Relaxed structures: P-3m1 Ta2C(0001) on Fd-3m C(111)

9 cells of Ta2C(0001) on 13 of C(111), with [2-1-10] along [3-41]; the film is strained by −2.5% and −2.5% in the plane and +1.9% along its normal. The learned potential PET-MAD placed the film on the substrate, for up to three pairs of terminations. DFT then relaxed up to 6 Å on each side of the interface, with the rest of the substrate held and the rest of the film rigid, and the same atoms of each slab alone.

The strained slab of P-3m1 Ta2C(0001) alone (27 C and 54 Ta atoms), relaxed in r2SCAN+rVV10:
81
Lattice="-2.5165 8.7173 0 -6.2911 -6.5379 0 0 0 25.92" pbc="T T F"
Ta -6.611 -3.315 6.69
Ta -4.513 -1.136 6.69
Ta -7.449 -0.409 6.69
Ta -2.416 1.044 6.69
Ta -5.352 1.77 6.69
Ta -8.288 2.496 6.69
Ta -3.255 3.949 6.69
Ta -6.191 4.676 6.69
Ta -4.094 6.855 6.69
C -4.931 -2.823 7.943
C -2.834 -0.644 7.943
C -5.77 0.082 7.943
C -0.737 1.535 7.943
C -3.673 2.262 7.943
C -6.609 2.988 7.943
C -1.576 4.441 7.943
C -4.512 5.167 7.943
C -2.414 7.347 7.943
Ta -5.348 -4.511 9.203
Ta -3.251 -2.332 9.203
Ta -6.187 -1.605 9.203
Ta -1.154 -0.152 9.203
Ta -4.09 0.574 9.203
Ta -7.026 1.301 9.203
Ta -1.993 2.754 9.203
Ta -4.929 3.48 9.203
Ta -2.832 5.659 9.203
Ta -6.614 -3.331 11.675
Ta -4.517 -1.152 11.675
Ta -7.453 -0.425 11.675
Ta -2.42 1.028 11.675
Ta -5.356 1.754 11.675
Ta -8.292 2.481 11.675
Ta -3.259 3.933 11.675
Ta -6.195 4.66 11.675
Ta -4.098 6.839 11.675
C -4.937 -2.847 12.96
C -2.839 -0.667 12.96
C -5.775 0.059 12.96
C -0.742 1.512 12.96
C -3.678 2.238 12.96
C -6.614 2.965 12.96
C -1.581 4.418 12.96
C -4.517 5.144 12.96
C -2.42 7.323 12.96
Ta -5.354 -4.541 14.244
Ta -3.257 -2.362 14.244
Ta -6.193 -1.635 14.244
Ta -1.16 -0.183 14.244
Ta -4.096 0.544 14.244
Ta -7.032 1.27 14.244
Ta -1.999 2.723 14.244
Ta -4.935 3.45 14.244
Ta -2.838 5.629 14.244
Ta -6.61 -3.329 16.684
Ta -4.513 -1.15 16.684
Ta -7.449 -0.424 16.684
Ta -2.416 1.029 16.684
Ta -5.352 1.756 16.684
Ta -8.288 2.482 16.684
Ta -3.255 3.935 16.684
Ta -6.191 4.661 16.684
Ta -4.094 6.841 16.684
C -4.933 -2.844 17.976
C -2.836 -0.665 17.976
C -5.772 0.061 17.976
C -0.739 1.514 17.976
C -3.675 2.241 17.976
C -6.611 2.967 17.976
C -1.578 4.42 17.976
C -4.514 5.147 17.976
C -2.417 7.326 17.976
Ta -5.353 -4.538 19.274
Ta -3.256 -2.359 19.274
Ta -6.192 -1.632 19.274
Ta -1.159 -0.179 19.274
Ta -4.095 0.547 19.274
Ta -7.031 1.273 19.274
Ta -1.998 2.726 19.274
Ta -4.934 3.453 19.274
Ta -2.837 5.632 19.274
